Relaxed structures: Hg3BiI3

A uniaxial stress strained Hg3BiI3 along [010]. Positive strain is tensile. Indices refer to the conventional cell of the ordered crystal (Pm). The atoms and the rest of the lattice relaxed, so that the only stress is the imposed one.

Hg3BiI3 (Pm), unstable to distortion according to a learned potential, relaxed in WC (GPAW):
{"group": "Pm", "cell": {"a": 7.404, "b": 5.058, "c": 7.476, "beta": 103.8}, "sites": [["Bi", "1a", 0.6563, 0, 0.7849], ["Hg", "1a", 0.8497, 0, 0.5081], ["Hg", "1a", 0.9804, 0, 0.0618], ["Hg", "1b", 0.5176, 0.5, 0.8612], ["I", "1a", 0.2044, 0, 0.4203], ["I", "1b", 0.1384, 0.5, 0.8809], ["I", "1b", 0.705, 0.5, 0.2785]]}

Hg3BiI3 (Pm), unstable to distortion according to a learned potential, relaxed in r2SCAN+rVV10 (VASP):
{"group": "Pm", "cell": {"a": 7.335, "b": 5.121, "c": 7.435, "beta": 102.12}, "sites": [["Bi", "1a", 0.6528, 0, 0.7853], ["Hg", "1a", 0.8707, 0, 0.5222], ["Hg", "1a", 0.9659, 0, 0.0652], ["Hg", "1b", 0.5206, 0.5, 0.8631], ["I", "1a", 0.2152, 0, 0.4052], ["I", "1b", 0.1337, 0.5, 0.87], ["I", "1b", 0.693, 0.5, 0.2847]]}

Hg3BiI3 (Pm), -1.5% uniaxial strain along [010], relaxed in r2SCAN (VASP):
{"group": "Pm", "cell": {"a": 7.573, "b": 5.059, "c": 7.627, "beta": 102.77}, "sites": [["Bi", "1a", 0.6637, 0, 0.7873], ["Hg", "1a", 0.8575, 0, 0.5163], ["Hg", "1a", 0.9709, 0, 0.0616], ["Hg", "1b", 0.523, 0.5, 0.8626], ["I", "1a", 0.194, 0, 0.4063], ["I", "1b", 0.1505, 0.5, 0.8795], ["I", "1b", 0.6922, 0.5, 0.282]]}

Hg3BiI3 (Pm), -1.5% uniaxial strain along [010], relaxed in PBEsol (VASP):
{"group": "Pm", "cell": {"a": 7.455, "b": 4.984, "c": 7.519, "beta": 104.1}, "sites": [["Bi", "1a", 0.6611, 0, 0.7843], ["Hg", "1a", 0.8493, 0, 0.507], ["Hg", "1a", 0.9818, 0, 0.0626], ["Hg", "1b", 0.5168, 0.5, 0.8619], ["I", "1a", 0.2003, 0, 0.4202], ["I", "1b", 0.1433, 0.5, 0.8821], ["I", "1b", 0.6994, 0.5, 0.2775]]}

Hg3BiI3 (Pm), -1.5% uniaxial strain along [010], relaxed in WC (GPAW):
{"group": "Pm", "cell": {"a": 7.464, "b": 4.983, "c": 7.527, "beta": 104.28}, "sites": [["Bi", "1a", 0.6611, 0, 0.785], ["Hg", "1a", 0.8484, 0, 0.5076], ["Hg", "1a", 0.9816, 0, 0.0649], ["Hg", "1b", 0.5141, 0.5, 0.857], ["I", "1a", 0.2019, 0, 0.4234], ["I", "1b", 0.141, 0.5, 0.8822], ["I", "1b", 0.7037, 0.5, 0.2755]]}

Hg3BiI3 (Pm), -3% uniaxial strain along [010], relaxed in r2SCAN (VASP):
{"group": "Pm", "cell": {"a": 7.637, "b": 4.982, "c": 7.678, "beta": 103.21}, "sites": [["Bi", "1a", 0.6693, 0, 0.7879], ["Hg", "1a", 0.8542, 0, 0.5142], ["Hg", "1a", 0.9731, 0, 0.0643], ["Hg", "1b", 0.5197, 0.5, 0.8575], ["I", "1a", 0.1911, 0, 0.4096], ["I", "1b", 0.1538, 0.5, 0.8817], ["I", "1b", 0.6908, 0.5, 0.2805]]}

Hg3BiI3 (Pm), -3% uniaxial strain along [010], relaxed in PBEsol (VASP):
{"group": "Pm", "cell": {"a": 7.519, "b": 4.908, "c": 7.565, "beta": 104.47}, "sites": [["Bi", "1a", 0.6656, 0, 0.7841], ["Hg", "1a", 0.8491, 0, 0.5069], ["Hg", "1a", 0.9828, 0, 0.0645], ["Hg", "1b", 0.5143, 0.5, 0.8601], ["I", "1a", 0.1974, 0, 0.4217], ["I", "1b", 0.1463, 0.5, 0.8826], ["I", "1b", 0.6964, 0.5, 0.2757]]}

Hg3BiI3 (Pm), -3% uniaxial strain along [010], relaxed in WC (GPAW):
{"group": "Pm", "cell": {"a": 7.524, "b": 4.907, "c": 7.576, "beta": 104.71}, "sites": [["Bi", "1a", 0.6653, 0, 0.7846], ["Hg", "1a", 0.8483, 0, 0.5077], ["Hg", "1a", 0.9824, 0, 0.067], ["Hg", "1b", 0.5115, 0.5, 0.8547], ["I", "1a", 0.1994, 0, 0.4254], ["I", "1b", 0.1436, 0.5, 0.8829], ["I", "1b", 0.7014, 0.5, 0.2733]]}

Hg3BiI3 (Pm), -4.5% uniaxial strain along [010], relaxed in r2SCAN (VASP) (doubtful: two programs disagree under PBEsol):
{"group": "Pm", "cell": {"a": 7.693, "b": 4.905, "c": 7.731, "beta": 103.57}, "sites": [["Bi", "1a", 0.6736, 0, 0.7876], ["Hg", "1a", 0.8534, 0, 0.5136], ["Hg", "1a", 0.9737, 0, 0.0662], ["Hg", "1b", 0.5172, 0.5, 0.8552], ["I", "1a", 0.1885, 0, 0.4112], ["I", "1b", 0.1565, 0.5, 0.8829], ["I", "1b", 0.6888, 0.5, 0.279]]}

Hg3BiI3 (Pm), -4.5% uniaxial strain along [010], relaxed in PBEsol (VASP) (doubtful: two programs disagree under PBEsol):
{"group": "Pm", "cell": {"a": 7.566, "b": 4.832, "c": 7.641, "beta": 105.09}, "sites": [["Bi", "1a", 0.6702, 0, 0.7828], ["Hg", "1a", 0.8492, 0, 0.5065], ["Hg", "1a", 0.9827, 0, 0.0677], ["Hg", "1b", 0.5113, 0.5, 0.8591], ["I", "1a", 0.1966, 0, 0.4234], ["I", "1b", 0.1467, 0.5, 0.8817], ["I", "1b", 0.6952, 0.5, 0.2744]]}

Hg3BiI3 (Pm), -4.5% uniaxial strain along [010], relaxed in WC (GPAW):
{"group": "Pm", "cell": {"a": 7.58, "b": 4.831, "c": 7.629, "beta": 105.19}, "sites": [["Bi", "1a", 0.6701, 0, 0.7848], ["Hg", "1a", 0.8474, 0, 0.5077], ["Hg", "1a", 0.9828, 0, 0.0709], ["Hg", "1b", 0.5069, 0.5, 0.8498], ["I", "1a", 0.198, 0, 0.4285], ["I", "1b", 0.1454, 0.5, 0.8837], ["I", "1b", 0.7014, 0.5, 0.2701]]}

Hg3BiI3 (Pm), -4.5% uniaxial strain along [010], relaxed in r2SCAN+rVV10 (VASP):
{"group": "Pm", "cell": {"a": 7.528, "b": 4.89, "c": 7.612, "beta": 104.04}, "sites": [["Bi", "1a", 0.6684, 0, 0.7845], ["Hg", "1a", 0.8622, 0, 0.5167], ["Hg", "1a", 0.9721, 0, 0.0726], ["Hg", "1b", 0.51, 0.5, 0.8482], ["I", "1a", 0.2062, 0, 0.4176], ["I", "1b", 0.1442, 0.5, 0.8776], ["I", "1b", 0.6888, 0.5, 0.2784]]}

Hg3BiI3 (Pm), -4.5% uniaxial strain along [010], other dimensions held, relaxed in r2SCAN (VASP):
{"group": "Pm", "cell": {"a": 7.509, "b": 4.905, "c": 7.58, "beta": 102.29}, "sites": [["Bi", "1a", 0.67, 0, 0.7901], ["Hg", "1a", 0.8621, 0, 0.5153], ["Hg", "1a", 0.9717, 0, 0.0704], ["Hg", "1b", 0.5132, 0.5, 0.8545], ["I", "1a", 0.2048, 0, 0.4092], ["I", "1b", 0.1435, 0.5, 0.875], ["I", "1b", 0.6866, 0.5, 0.2811]]}

Hg3BiI3 (Pm), -4.5% uniaxial strain along [010], other dimensions held, relaxed in PBEsol (VASP):
{"group": "Pm", "cell": {"a": 7.394, "b": 4.832, "c": 7.467, "beta": 103.64}, "sites": [["Bi", "1a", 0.6673, 0, 0.7864], ["Hg", "1a", 0.8577, 0, 0.508], ["Hg", "1a", 0.9804, 0, 0.0732], ["Hg", "1b", 0.5059, 0.5, 0.8549], ["I", "1a", 0.2135, 0, 0.423], ["I", "1b", 0.1343, 0.5, 0.8746], ["I", "1b", 0.6928, 0.5, 0.2755]]}

Hg3BiI3 (Pm), -4.5% uniaxial strain along [010], other dimensions held, relaxed in WC (GPAW):
{"group": "Pm", "cell": {"a": 7.405, "b": 4.831, "c": 7.473, "beta": 103.79}, "sites": [["Bi", "1a", 0.6672, 0, 0.787], ["Hg", "1a", 0.8574, 0, 0.5092], ["Hg", "1a", 0.9802, 0, 0.0748], ["Hg", "1b", 0.5038, 0.5, 0.8502], ["I", "1a", 0.2147, 0, 0.4256], ["I", "1b", 0.1325, 0.5, 0.8747], ["I", "1b", 0.696, 0.5, 0.274]]}
